Relaxed surfaces of Y2CuSb4 (P-4m2)

Miller indices refer to the conventional cell with roughly a = 4.3 Å, c = 9.5 Å. A slab's termination, or an adsorbate's site, needn't be the most stable one. Unless it was free, the lattice is the bulk crystal's, which may come from another functional.

A (112) slab (5 Cu, 20 Sb and 10 Y atoms), relaxed in r2SCAN:
35
Lattice="6.1014 0 0 0 11.3039 0 0 0 26.6957" pbc="T T F"
Sb 4.592 0.127 7.59
Sb 3.108 3.883 8.142
Sb 6.084 3.963 8.229
Y 1.482 1.004 8.311
Sb 4.772 7.604 8.305
Cu 3.204 9.546 8.376
Y 1.673 6.84 8.541
Sb 1.465 9.822 10.12
Sb 3.01 2.41 10.743
Sb 6.077 2.4 10.74
Cu 5.939 7.905 10.653
Y 4.549 10.751 10.734
Y 4.556 5.252 10.917
Sb 1.479 6.015 11.385
Sb 4.54 8.3 12.75
Y 1.484 9.078 13.215
Sb 3.011 0.712 13.348
Sb 6.082 0.712 13.348
Cu 3.018 6.364 13.348
Y 1.484 3.649 13.48
Sb 4.54 4.427 13.946
Sb 1.479 6.713 15.311
Y 4.556 7.476 15.779
Y 4.549 1.976 15.961
Cu 5.939 4.822 16.042
Sb 3.01 10.318 15.953
Sb 6.077 10.327 15.956
Sb 1.465 2.906 16.575
Y 1.673 5.888 18.155
Cu 3.204 3.182 18.32
Y 1.482 0.42 18.385
Sb 4.772 5.123 18.391
Sb 6.084 8.765 18.467
Sb 3.108 8.845 18.554
Sb 4.592 1.297 19.106

A (001) slab (2 Cu, 8 Sb and 4 Y atoms), relaxed in r2SCAN with the first 6 atoms held:
14
Lattice="4.3144 0 0 0 4.3144 0 0 0 31.8273" pbc="T T F"
Y 0 2.157 12.157
Sb 0 0 14.662
Sb 2.157 2.157 14.662
Y 2.157 0 17.166
Sb 0 2.157 18.081
Cu 0 0 19.419
Y 2.157 0 7.991
Sb 0 2.157 8.083
Cu 0 0 9.799
Sb 2.157 0 11.187
Sb 2.157 0 20.769
Y 0 2.157 21.627
Sb 0 0 24.063
Sb 2.157 2.157 24.356

A (212) slab (6 Cu, 24 Sb and 12 Y atoms), relaxed in r2SCAN with the first 16 atoms held:
42
Lattice="9.6472 0 0 1.9294 10.2684 0 0 0 26.1401" pbc="T T F"
Sb 1.929 4.503 11.226
Sb 8.683 1.66 11.338
Sb 2.894 8.397 11.729
Y 4.824 5.714 11.776
Y 1.929 1.174 12.576
Cu 9.647 3.625 12.623
Sb 5.788 8.76 12.623
Sb 7.718 5.228 13.014
Sb 4.824 2.385 13.126
Sb 8.683 9.122 13.517
Y 10.612 6.439 13.564
Y 7.718 1.9 14.364
Cu 5.788 4.351 14.411
Sb 1.929 9.485 14.411
Sb 3.859 5.953 14.802
Sb 0.965 3.11 14.914
Sb 10.079 2.539 7.843
Sb 10.586 7.075 8.113
Y 2.849 4.344 8.405
Sb 3.726 7.28 8.811
Cu 7.878 2.392 9.07
Sb 5.796 3.745 9.244
Y 1.99 9.932 9.205
Sb 2.68 1.181 9.268
Sb 6.749 7.916 9.942
Y 8.666 5.005 10.086
Sb 9.575 7.98 10.724
Cu 3.862 2.873 10.82
Y 5.816 0.589 10.876
Y 6.76 7.106 15.267
Sb 4.882 9.892 15.457
Y 3.831 2.667 16.02
Cu 1.868 5.087 16.229
Sb 7.719 10.154 16.176
Sb 9.631 7.057 16.464
Sb 6.595 3.853 16.885
Y 2.794 7.928 17.005
Sb 8.792 0.171 17.438
Y 9.565 3.079 17.649
Cu 8.198 5.552 17.781
Sb 1.966 0.574 18.046
Sb 1.226 5.656 18.704

A (101) slab (4 Cu, 16 Sb and 8 Y atoms), relaxed in r2SCAN with the first 12 atoms held:
28
Lattice="4.3144 0 0 0 10.4481 0 0 0 30.1582" pbc="T T F"
Sb 2.157 1.661 12.132
Cu 0 6.885 12.132
Y 2.157 8.938 13.063
Y 0 3.942 13.166
Sb 0 0.77 14.097
Sb 0 7.213 14.649
Sb 2.157 3.884 15.509
Cu 0 5.104 16.061
Sb 2.157 10.328 16.061
Y 2.157 7.156 16.992
Y 0 2.16 17.096
Sb 0 9.437 18.026
Sb 2.157 7.736 7.591
Sb 2.157 3.263 8.055
Cu 0 8.604 8.336
Y 0 5.781 9.246
Y 2.157 0.207 9.312
Sb 0 2.656 9.958
Sb 0 9.057 10.788
Sb 2.157 5.666 11.544
Sb 0 5.452 18.573
Sb 2.157 2.047 19.454
Cu 0 3.323 19.908
Sb 2.157 8.412 20.209
Y 0 0.359 20.915
Y 2.157 5.26 20.875
Sb 0 7.742 22.098
Sb 0 3.182 22.424

A (213) slab (14 Cu, 56 Sb and 28 Y atoms), relaxed in r2SCAN with the first 36 atoms held:
98
Lattice="11.3039 0 0 3.2933 19.0113 0 0 0 26.839" pbc="T T F"
Y 3.866 7.163 11.294
Y 5.513 16.669 11.294
Y 9.307 7.2 11.424
Y 10.954 16.705 11.424
Sb 4.637 4.092 11.642
Sb 6.283 13.598 11.642
Sb 12.239 5.713 11.771
Sb 13.885 15.218 11.771
Sb 0.935 2.775 12.595
Cu 6.587 2.775 12.595
Sb 2.581 12.281 12.595
Cu 8.233 12.281 12.595
Sb 8.537 4.396 12.724
Sb 10.184 13.901 12.724
Y 3.866 1.288 12.942
Y 5.513 10.794 12.942
Y 9.307 1.325 13.072
Y 10.954 10.831 13.072
Sb 6.283 7.723 13.291
Sb 7.93 17.229 13.291
Sb 2.581 9.344 13.419
Sb 4.228 18.849 13.419
Sb 2.581 6.406 14.244
Cu 8.233 6.406 14.244
Sb 4.228 15.912 14.244
Cu 9.88 15.912 14.244
Sb 10.184 8.027 14.372
Sb 11.83 17.532 14.372
Y 5.513 4.92 14.591
Y 7.16 14.425 14.591
Y 10.954 4.956 14.721
Y 12.601 14.462 14.721
Sb 6.283 1.849 14.939
Sb 7.93 11.354 14.939
Sb 2.581 3.469 15.068
Sb 4.228 12.975 15.068
Sb 7.589 12.283 7.509
Sb 9.134 1.359 7.643
Sb 4.356 2.354 7.847
Sb 3.537 6.47 8.255
Y 7.652 9.391 8.31
Sb 5.211 16.014 8.259
Sb 12.259 17.531 8.276
Y 3.855 18.789 8.343
Y 9.489 18.973 8.341
Y 2.201 9.178 8.432
Sb 10.561 8.071 8.456
Sb 6.511 6.56 8.891
Sb 8.231 16.225 9.033
Sb 10.585 5.208 9.14
Cu 6.671 14.117 9.076
Cu 4.961 4.531 9.152
Sb 12.396 14.509 9.209
Y 2.202 3.654 9.757
Sb 4.773 10.009 9.792
Y 3.891 13.06 9.823
Y 9.412 13.186 9.82
Sb 3.15 0.648 9.852
Y 7.675 3.565 9.853
Sb 12.187 11.646 9.883
Cu 6.749 11.711 9.934
Sb 10.569 2.161 10.05
Cu 6.587 8.418 10.854
Cu 8.226 18.08 10.905
Sb 12.164 8.656 11.048
Sb 13.861 18.164 11.019
Sb 6.915 0.743 11.129
Sb 8.565 10.193 11.124
Cu 8.175 0.467 15.917
Sb 2.593 0.419 16.036
Cu 9.725 9.91 15.956
Sb 4.239 9.956 16.002
Y 7.049 8.606 16.108
Y 8.775 18.129 16.099
Sb 10.134 2.078 16.247
Y 12.638 8.441 16.327
Sb 11.752 11.476 16.296
Y 14.155 17.925 16.368
Sb 9.581 15.029 16.69
Sb 4.214 7.075 16.799
Sb 5.841 16.571 16.764
Sb 7.863 5.718 16.851
Cu 9.843 7.461 16.97
Cu 9.846 4.263 17.405
Cu 11.61 13.732 17.359
Y 7.15 2.687 17.633
Sb 4.274 4.086 17.693
Y 8.676 12.215 17.663
Y 1.365 2.883 17.753
Sb 11.782 5.82 17.802
Y 3.065 12.304 17.796
Sb 5.873 13.569 17.803
Sb 13.521 15.25 17.778
Sb 4.146 1.229 18.365
Sb 10.487 9.711 18.385
Sb 5.798 10.71 18.415
Sb 11.5 18.713 18.357
Sb 9.344 16.917 18.852

A (113) slab (10 Cu, 40 Sb and 20 Y atoms), relaxed in r2SCAN:
70
Lattice="6.1014 0 0 0 26.4055 0 0 0 26.2939" pbc="T T F"
Sb 0.738 2.438 7.45
Sb 3.295 1.379 7.745
Sb 1.218 9.128 8.429
Sb 1.717 5.051 8.459
Sb 4.716 17.768 8.482
Sb 4.514 22.169 8.466
Y 4.677 4.217 8.627
Y 1.675 17.563 8.688
Cu 0.046 6.939 8.901
Cu 3.378 19.96 8.861
Y 1.455 22.715 9.312
Y 4.258 9.418 9.391
Sb 3.525 12.467 9.528
Sb 3.045 25.566 9.64
Sb 0.307 11.832 9.67
Sb 6.022 25.64 9.757
Y 1.449 2.027 10.55
Sb 1.501 19.932 10.627
Sb 4.386 6.693 10.698
Y 4.492 15.319 10.68
Cu 2.815 4.659 10.854
Cu 5.981 17.881 10.854
Sb 1.442 15.699 11.004
Sb 4.462 2.644 11.136
Y 4.564 20.651 11.388
Y 1.378 7.453 11.465
Sb 6.031 23.642 11.91
Sb 2.998 10.363 12.047
Sb 6.051 10.3 12.113
Sb 2.947 23.456 12.12
Y 4.443 26.321 12.685
Y 1.514 13.097 12.834
Sb 1.382 4.667 12.943
Sb 4.538 17.879 12.954
Cu 5.995 2.629 13.147
Cu 2.921 15.832 13.147
Sb 4.538 13.784 13.34
Sb 1.382 0.591 13.351
Y 1.514 18.566 13.46
Y 4.443 5.343 13.609
Sb 2.947 8.207 14.173
Sb 2.998 21.3 14.247
Sb 6.051 21.363 14.181
Sb 6.031 8.021 14.384
Y 1.378 24.21 14.829
Y 4.564 11.012 14.906
Sb 4.462 2.614 15.158
Sb 1.442 15.964 15.29
Cu 2.815 0.599 15.44
Cu 5.981 13.783 15.44
Y 4.492 16.344 15.614
Sb 4.386 24.971 15.596
Y 1.449 3.231 15.743
Sb 1.501 11.731 15.667
Sb 6.022 6.024 16.537
Sb 0.307 19.831 16.624
Sb 3.045 6.097 16.654
Sb 3.525 19.196 16.766
Y 4.258 22.246 16.903
Y 1.455 8.948 16.982
Cu 3.378 11.703 17.433
Cu 0.046 24.724 17.392
Y 1.675 14.1 17.606
Y 4.677 1.041 17.666
Sb 1.717 0.206 17.835
Sb 4.514 9.494 17.828
Sb 4.716 13.896 17.812
Sb 1.218 22.535 17.865
Sb 3.295 3.878 18.549
Sb 0.738 2.82 18.844

A (111) slab (8 Cu, 32 Sb and 16 Y atoms), relaxed in r2SCAN:
56
Lattice="6.1014 0 0 0 19.9857 0 0 0 26.9203" pbc="T T F"
Cu 0.082 19.671 8.133
Sb 1.731 17.876 8.347
Sb 4.799 7.917 8.637
Y 4.694 17.186 8.635
Y 1.734 7.495 8.809
Sb 3.063 4.582 8.995
Sb 0.019 14.311 8.955
Sb 6.018 4.7 9.117
Sb 3.051 14.387 9.066
Sb 4.425 0.947 9.258
Sb 1.495 10.672 9.445
Y 1.456 1.784 9.856
Y 4.513 11.565 9.943
Cu 3.014 19.017 10.364
Cu 6.064 8.991 10.641
Y 1.499 16.386 11.242
Y 4.568 6.455 11.51
Sb 4.519 17.293 11.587
Sb 1.506 7.272 11.789
Sb 6.063 13.6 11.895
Sb 2.981 3.675 11.953
Sb 6.075 3.656 11.998
Sb 3.029 13.589 11.955
Sb 1.499 19.864 12.259
Y 4.538 0.77 12.515
Sb 4.548 9.836 12.501
Y 1.501 10.734 12.688
Cu 0.006 18.136 13.332
Cu 3.057 8.117 13.588
Y 4.551 15.519 14.232
Y 1.487 5.497 14.405
Sb 1.498 16.417 14.419
Sb 4.549 6.389 14.662
Sb 3.024 2.612 14.922
Sb 6.031 2.592 14.968
Sb 3.012 12.653 15.025
Sb 6.079 12.664 14.965
Sb 4.556 18.981 15.131
Sb 1.468 8.96 15.333
Y 1.517 19.798 15.41
Y 4.55 9.867 15.678
Cu 3.014 17.262 16.279
Cu 6.065 7.236 16.557
Y 1.462 14.689 16.977
Y 4.507 4.483 17.064
Sb 4.546 15.581 17.475
Sb 1.374 5.321 17.662
Sb 2.967 1.567 17.804
Sb 0.012 1.685 17.925
Sb 0 11.866 17.854
Sb 3.07 11.942 17.966
Y 4.784 18.758 18.111
Y 1.644 9.067 18.285
Sb 1.749 18.337 18.284
Sb 4.782 8.377 18.573
Cu 3.133 6.582 18.788

A (110) slab (8 Cu, 32 Sb and 16 Y atoms), relaxed in r2SCAN:
56
Lattice="9.5158 0 0 0 12.2029 0 0 0 27.5029" pbc="T T F"
Sb 3.213 11.629 7.536
Sb 4.738 9.282 7.752
Cu 0.035 3.038 8.072
Sb 8.03 1.345 8.929
Sb 1.41 4.851 8.932
Sb 7.905 7.464 9.092
Sb 1.114 10.559 9.199
Y 2.364 7.748 9.317
Y 7.277 10.531 9.301
Y 7.372 4.497 9.436
Y 2.138 1.605 9.455
Sb 4.825 6.125 10.447
Sb 4.724 3.117 10.55
Sb 4.707 0.031 10.685
Cu 9.471 0.057 10.708
Cu 9.501 6.166 10.677
Sb 4.774 9.189 10.722
Y 7.26 1.556 12.176
Y 2.243 4.617 12.187
Y 7.236 7.633 12.23
Sb 1.355 7.652 12.229
Y 2.269 10.712 12.24
Sb 1.315 1.538 12.303
Sb 8.209 4.611 12.29
Sb 8.13 10.714 12.257
Sb 4.743 3.121 13.614
Sb 4.771 0.041 13.737
Cu 0.004 9.177 13.708
Cu 9.511 3.076 13.795
Sb 4.745 6.142 13.766
Sb 4.772 9.222 13.889
Sb 1.386 4.612 15.246
Sb 8.201 7.639 15.2
Sb 1.307 10.712 15.213
Y 2.28 1.531 15.272
Sb 8.161 1.55 15.274
Y 7.246 4.611 15.263
Y 2.256 7.657 15.327
Y 7.272 10.719 15.316
Cu 0.015 0.065 16.825
Sb 4.742 3.087 16.781
Sb 4.809 6.133 16.818
Cu 0.045 6.159 16.794
Sb 4.792 9.218 16.953
Sb 4.691 0.023 17.056
Y 7.377 7.706 18.048
Y 2.144 10.598 18.067
Y 7.151 1.646 18.186
Y 2.238 4.429 18.202
Sb 8.402 4.458 18.304
Sb 1.611 1.362 18.411
Sb 1.486 7.447 18.574
Sb 8.106 10.952 18.57
Cu 9.481 9.14 19.43
Sb 4.778 3.18 19.751
Sb 6.303 5.528 19.967
